Relaxed structures from a DFT study of NO adsorbed on bare Rh(111)

They can include metastable forms and reference structures, such as a clean host or a free molecule. Learned potentials proposed many of the starting structures, and made any amorphous part.

A slab (NORh64), relaxed in r2SCAN+rVV10 with the first 32 atoms held:
66
Lattice="10.7142 0 0 -5.3571 9.2788 0 0 0 23" pbc="T T F"
Rh 0 1.546 5
Rh 2.679 1.546 5
Rh 5.357 1.546 5
Rh 8.036 1.546 5
Rh -1.339 3.866 5
Rh 1.339 3.866 5
Rh 4.018 3.866 5
Rh 6.696 3.866 5
Rh -2.679 6.186 5
Rh 0 6.186 5
Rh 2.679 6.186 5
Rh 5.357 6.186 5
Rh -4.018 8.506 5
Rh -1.339 8.506 5
Rh 1.339 8.506 5
Rh 4.018 8.506 5
Rh 1.339 0.773 7.187
Rh 4.018 0.773 7.187
Rh 6.696 0.773 7.187
Rh 9.375 0.773 7.187
Rh 0 3.093 7.187
Rh 2.679 3.093 7.187
Rh 5.357 3.093 7.187
Rh 8.036 3.093 7.187
Rh -1.339 5.413 7.187
Rh 1.339 5.413 7.187
Rh 4.018 5.413 7.187
Rh 6.696 5.413 7.187
Rh -2.679 7.732 7.187
Rh 0 7.732 7.187
Rh 2.679 7.732 7.187
Rh 5.357 7.732 7.187
Rh -0.001 0 9.335
Rh 2.672 0 9.336
Rh -1.338 2.325 9.336
Rh 1.336 2.324 9.335
Rh 4.009 2.324 9.335
Rh 6.691 2.323 9.327
Rh -2.678 4.643 9.334
Rh 0.002 4.646 9.342
Rh 2.671 4.644 9.338
Rh 5.349 4.645 9.335
Rh -4.022 6.965 9.336
Rh -1.343 6.961 9.331
Rh 1.335 6.954 9.342
Rh 4.012 6.959 9.335
Rh -0.003 9.276 9.334
Rh 2.675 9.275 9.336
Rh 5.348 1.549 11.484
Rh 8.035 1.547 11.485
Rh -0.005 1.557 11.486
Rh 2.669 1.558 11.487
Rh -1.391 3.849 11.491
Rh 4.055 3.845 11.494
Rh 6.69 3.872 11.484
Rh -2.68 6.188 11.487
Rh 5.342 6.188 11.488
Rh -4.024 8.509 11.492
Rh -1.342 8.506 11.487
Rh 4.006 8.504 11.486
Rh 1.328 8.559 11.491
Rh 1.337 3.845 11.592
Rh -0.038 6.208 11.606
Rh 2.695 6.198 11.592
N 1.327 5.419 12.847
O 1.327 5.42 14.047

A slab (NORh64), relaxed in rev-vdW-DF2 with the first 32 atoms held:
66
Lattice="10.7806 0 0 -5.3903 9.3363 0 0 0 23.1426" pbc="T T F"
Rh 0 1.556 5.031
Rh 2.696 1.556 5.031
Rh 5.39 1.556 5.031
Rh 8.086 1.556 5.031
Rh -1.347 3.89 5.031
Rh 1.347 3.89 5.031
Rh 4.043 3.89 5.031
Rh 6.737 3.89 5.031
Rh -2.696 6.224 5.031
Rh 0 6.224 5.031
Rh 2.696 6.224 5.031
Rh 5.39 6.224 5.031
Rh -4.043 8.559 5.031
Rh -1.347 8.559 5.031
Rh 1.347 8.559 5.031
Rh 4.043 8.559 5.031
Rh 1.347 0.778 7.232
Rh 4.043 0.778 7.232
Rh 6.737 0.778 7.232
Rh 9.433 0.778 7.232
Rh 0 3.112 7.232
Rh 2.696 3.112 7.232
Rh 5.39 3.112 7.232
Rh 8.086 3.112 7.232
Rh -1.347 5.447 7.232
Rh 1.347 5.447 7.232
Rh 4.043 5.447 7.232
Rh 6.738 5.447 7.232
Rh -2.696 7.78 7.232
Rh 0 7.78 7.232
Rh 2.696 7.78 7.232
Rh 5.39 7.78 7.232
Rh 2.691 0.001 9.395
Rh 5.383 0.004 9.395
Rh 8.081 0.005 9.391
Rh 10.775 0.003 9.398
Rh 1.342 2.338 9.393
Rh 4.04 2.337 9.395
Rh 6.742 2.342 9.402
Rh 9.424 2.342 9.397
Rh -0.012 4.671 9.397
Rh 2.691 4.671 9.398
Rh 5.395 4.672 9.398
Rh 8.08 4.672 9.393
Rh -1.352 6.995 9.402
Rh 1.341 7.004 9.391
Rh 4.042 7.002 9.39
Rh 6.736 6.996 9.398
Rh 8.081 1.514 11.555
Rh -0.004 1.561 11.565
Rh 2.687 1.561 11.56
Rh 5.379 1.562 11.563
Rh 1.342 3.892 11.565
Rh 4.037 3.889 11.563
Rh 0.034 6.249 11.555
Rh 2.686 6.228 11.559
Rh 5.339 6.255 11.556
Rh -4.044 8.563 11.563
Rh -1.358 8.565 11.563
Rh 1.339 8.563 11.557
Rh 4.036 8.564 11.559
Rh -1.318 3.873 11.653
Rh 6.702 3.88 11.652
Rh -2.705 6.261 11.652
N 8.084 4.668 12.899
O 8.082 4.672 14.108

A slab (NORh64), relaxed in vdW-DF2 with the first 32 atoms held:
66
Lattice="11.1738 0 0 -5.5869 9.6768 0 0 0 23.9867" pbc="T T F"
Rh 0 1.612 5.214
Rh 2.794 1.612 5.214
Rh 5.587 1.612 5.214
Rh 8.381 1.612 5.214
Rh -1.396 4.032 5.214
Rh 1.396 4.032 5.214
Rh 4.19 4.032 5.214
Rh 6.983 4.032 5.214
Rh -2.794 6.451 5.214
Rh 0 6.451 5.214
Rh 2.794 6.451 5.214
Rh 5.587 6.451 5.214
Rh -4.19 8.871 5.214
Rh -1.396 8.871 5.214
Rh 1.396 8.871 5.214
Rh 4.19 8.871 5.214
Rh 1.396 0.806 7.495
Rh 4.19 0.806 7.495
Rh 6.983 0.806 7.495
Rh 9.777 0.806 7.495
Rh 0 3.226 7.495
Rh 2.794 3.226 7.495
Rh 5.587 3.226 7.495
Rh 8.381 3.226 7.495
Rh -1.396 5.645 7.495
Rh 1.396 5.645 7.495
Rh 4.19 5.645 7.495
Rh 6.983 5.645 7.495
Rh -2.794 8.064 7.495
Rh 0 8.064 7.495
Rh 2.794 8.064 7.495
Rh 5.587 8.064 7.495
Rh 2.789 0 9.733
Rh 5.579 0.005 9.734
Rh 8.376 0.005 9.727
Rh 11.169 0.003 9.738
Rh 1.389 2.424 9.732
Rh 4.189 2.423 9.733
Rh 6.988 2.429 9.743
Rh 9.766 2.429 9.736
Rh -0.014 4.842 9.736
Rh 2.789 4.841 9.738
Rh 5.593 4.842 9.737
Rh 8.374 4.843 9.736
Rh -1.403 7.249 9.743
Rh 1.39 7.259 9.727
Rh 4.19 7.258 9.727
Rh 6.983 7.25 9.737
Rh -0.004 1.617 11.986
Rh 2.784 1.618 11.979
Rh 5.574 1.621 11.984
Rh 8.375 1.56 11.973
Rh 1.391 4.035 11.986
Rh 4.187 4.03 11.985
Rh 0.042 6.482 11.973
Rh 2.783 6.454 11.978
Rh 5.526 6.487 11.973
Rh -4.19 8.874 11.985
Rh -1.41 8.878 11.984
Rh 1.387 8.876 11.976
Rh 4.183 8.877 11.978
Rh -1.353 4.007 12.094
Rh 6.934 4.017 12.09
Rh -2.805 6.503 12.09
N -2.794 4.838 13.338
O 8.377 4.842 14.557

A slab (NORh64), relaxed in RPBE with the first 32 atoms held:
66
Lattice="10.8985 0 0 -5.4492 9.4384 0 0 0 23.3956" pbc="T T F"
Rh 0 1.573 5.086
Rh 2.725 1.573 5.086
Rh 5.449 1.573 5.086
Rh 8.174 1.573 5.086
Rh -1.362 3.933 5.086
Rh 1.362 3.933 5.086
Rh 4.087 3.933 5.086
Rh 6.811 3.933 5.086
Rh -2.725 6.292 5.086
Rh 0 6.292 5.086
Rh 2.725 6.292 5.086
Rh 5.449 6.292 5.086
Rh -4.087 8.652 5.086
Rh -1.362 8.652 5.086
Rh 1.362 8.652 5.086
Rh 4.087 8.652 5.086
Rh 1.362 0.786 7.311
Rh 4.087 0.786 7.311
Rh 6.811 0.786 7.311
Rh 9.536 0.786 7.311
Rh 0 3.146 7.311
Rh 2.725 3.146 7.311
Rh 5.449 3.146 7.311
Rh 8.174 3.146 7.311
Rh -1.362 5.506 7.311
Rh 1.362 5.506 7.311
Rh 4.087 5.506 7.311
Rh 6.811 5.506 7.311
Rh -2.725 7.865 7.311
Rh 0 7.865 7.311
Rh 2.725 7.865 7.311
Rh 5.449 7.865 7.311
Rh 2.719 0.001 9.495
Rh 5.441 0.005 9.495
Rh 8.168 0.006 9.49
Rh 10.892 0.004 9.498
Rh 1.354 2.365 9.493
Rh 4.083 2.364 9.495
Rh 6.814 2.369 9.502
Rh 9.526 2.369 9.497
Rh -0.014 4.723 9.497
Rh 2.719 4.723 9.498
Rh 5.453 4.723 9.498
Rh 8.167 4.724 9.493
Rh -1.369 7.072 9.502
Rh 1.354 7.081 9.49
Rh 4.086 7.079 9.489
Rh 6.809 7.073 9.498
Rh 8.167 1.528 11.675
Rh -0.007 1.581 11.687
Rh 2.713 1.579 11.682
Rh 5.435 1.582 11.685
Rh 1.353 3.936 11.687
Rh 4.081 3.932 11.686
Rh 0.035 6.321 11.675
Rh 2.713 6.297 11.68
Rh 5.391 6.326 11.677
Rh -4.089 8.657 11.686
Rh -1.377 8.659 11.685
Rh 1.351 8.658 11.678
Rh 4.078 8.659 11.68
Rh -1.341 3.921 11.786
Rh 6.778 3.927 11.784
Rh -2.737 6.324 11.784
N 8.17 4.721 13.046
O 8.167 4.724 14.261
